Relaxed point defects in Zr5ZnSb2 (Cmcm)

Each is one defect in a periodic cell, named by the atoms that it adds and removes. Nearby atoms may have rearranged, and its site needn't be the most stable one. Unless it was free, the lattice is the bulk crystal's, which may come from another functional.

One Zr vacancy (Sb12Zn6Zr29), relaxed in r2SCAN+rVV10:
47
Lattice="7.1426 4.223 5.7144 0 8.4461 11.4289 7.1426 -4.223 11.4289" pbc="T T T"
Zr 1.695 1.095 4.293
Sb 4.376 2.589 4.269
Zr 2.36 4.223 5.714
Sb 2.783 1.613 7.14
Zr 5.444 3.136 7.128
Zr 4.818 0 8.572
Zr 2.289 4.229 8.562
Zn 7.133 -0.912 10.002
Zr 7.136 1.998 9.996
Sb 4.353 2.601 10.003
Zr 5.459 5.281 9.982
Sb 2.799 6.853 10.038
Zr 9.446 -0.009 11.432
Zr 4.827 0.013 11.458
Zr 8.822 3.139 12.847
Sb 4.361 5.891 12.823
Zr 7.155 6.457 12.842
Zn 7.143 9.365 12.768
Zr 7.15 -1.96 12.899
Zn 7.119 0.937 12.879
Sb 11.496 1.622 12.855
Zr 5.42 3.152 12.86
Zr 1.645 7.367 12.86
Zr 4.877 8.476 14.148
Zr 9.431 -0.006 14.295
Zr 12.587 1.087 15.73
Zr 7.155 1.989 15.73
Sb 9.925 2.61 15.717
Zr 5.42 5.294 15.712
Zr 8.822 5.307 15.726
Sb 2.778 6.84 15.689
Zn 7.119 7.509 15.693
Zr 7.15 10.406 15.673
Zn 7.143 -0.919 15.804
Zr 4.827 8.433 17.114
Zr 9.446 8.455 17.14
Sb 11.519 1.634 18.589
Zr 8.837 3.128 18.565
Sb 9.921 5.829 18.597
Zr 7.136 6.448 18.576
Zn 7.133 9.358 18.571
Zr 9.471 8.446 20.001
Zr 12.02 4.193 20.139
Zr 8.788 5.302 21.427
Sb 11.504 6.778 21.464
Sb 9.942 5.816 24.249
Zr 12.601 7.388 24.304

One Zn vacancy (Sb12Zn5Zr30), relaxed in r2SCAN+rVV10:
47
Lattice="7.1426 4.223 5.7144 0 8.4461 11.4289 7.1426 -4.223 11.4289" pbc="T T T"
Zr 1.704 1.092 4.275
Sb 4.356 2.611 4.269
Sb 2.755 1.596 7.143
Zr 5.424 3.139 7.132
Zr 4.819 -0.005 8.58
Zr 2.328 4.22 8.565
Zr 7.143 2.02 9.885
Zn 7.143 -0.942 9.951
Sb 4.379 2.605 10.004
Zr 5.438 5.315 9.989
Sb 2.786 6.834 9.983
Zr 4.942 0.019 11.441
Zr 9.343 0.019 11.441
Zr 1.718 7.362 12.846
Zr 7.143 -2.111 12.86
Sb 11.478 1.611 12.86
Zr 5.503 3.1 12.865
Zr 8.782 3.1 12.865
Sb 4.388 5.819 12.858
Zr 7.143 6.502 12.871
Zn 7.143 9.377 12.889
Zr 9.352 0.021 14.285
Zr 4.815 8.443 14.28
Zr 12.562 1.096 15.711
Sb 9.919 2.624 15.73
Zr 5.426 5.329 15.729
Zr 8.859 5.329 15.729
Sb 2.764 6.828 15.719
Zn 7.143 7.534 15.713
Zr 7.143 10.437 15.715
Zn 7.143 -0.938 15.756
Zr 7.143 2.019 15.821
Zr 9.46 0.004 17.132
Zr 4.814 8.439 17.143
Zr 9.471 8.439 17.143
Zn 7.143 9.366 18.543
Sb 11.496 1.642 18.566
Zr 8.841 3.142 18.575
Sb 9.95 5.834 18.574
Zr 7.143 6.445 18.555
Zr 12.076 4.244 20
Zr 9.466 8.441 20.009
Zr 8.866 5.32 21.426
Sb 11.509 6.847 21.444
Zr 11.968 4.227 22.847
Sb 9.932 5.865 24.281
Zr 12.587 7.365 24.29

One Sb vacancy (Sb11Zn6Zr30, net moment 2 μB), relaxed in r2SCAN+rVV10:
47
Lattice="7.1426 4.223 5.7144 0 8.4461 11.4289 7.1426 -4.223 11.4289" pbc="T T T"
Zr 1.707 1.099 4.26
Sb 4.38 2.608 4.283
Sb 2.785 1.603 7.136
Zr 5.443 3.116 7.136
Zr 4.847 -0.059 8.568
Zr 2.292 4.218 8.561
Zn 7.158 -0.915 10.03
Zr 7.141 2.011 10.006
Sb 4.352 2.592 9.981
Zr 5.462 5.301 9.998
Sb 2.779 6.822 10
Zr 4.801 0.007 11.426
Zr 9.501 0.058 11.455
Zr 7.147 6.449 12.83
Zn 7.125 9.399 12.846
Zr 7.156 -1.967 12.862
Zn 7.143 0.92 12.857
Zr 5.407 3.121 12.851
Zr 8.761 3.161 12.859
Sb 4.36 5.844 12.853
Zr 1.7 7.363 12.885
Zr 9.516 0.055 14.248
Zr 4.839 8.449 14.294
Sb 9.946 2.583 15.64
Zn 7.151 -0.912 15.67
Zr 7.149 2.003 15.703
Zr 5.479 5.309 15.691
Zr 8.826 5.288 15.717
Zn 7.148 7.515 15.718
Zr 7.152 10.444 15.723
Zr 12.637 1.082 15.75
Sb 2.798 6.826 15.786
Zr 9.449 -0.003 17.118
Zr 9.433 8.443 17.146
Zr 4.855 8.4 17.153
Zr 8.874 3.113 18.535
Sb 11.52 1.61 18.577
Sb 9.845 5.857 18.578
Zr 6.979 6.329 18.583
Zn 7.147 9.345 18.588
Zr 11.947 4.242 19.988
Zr 9.444 8.45 20.03
Sb 11.52 6.846 21.443
Zr 8.857 5.307 21.454
Zr 11.984 4.23 22.85
Sb 9.944 5.87 24.285
Zr 12.621 7.487 24.292
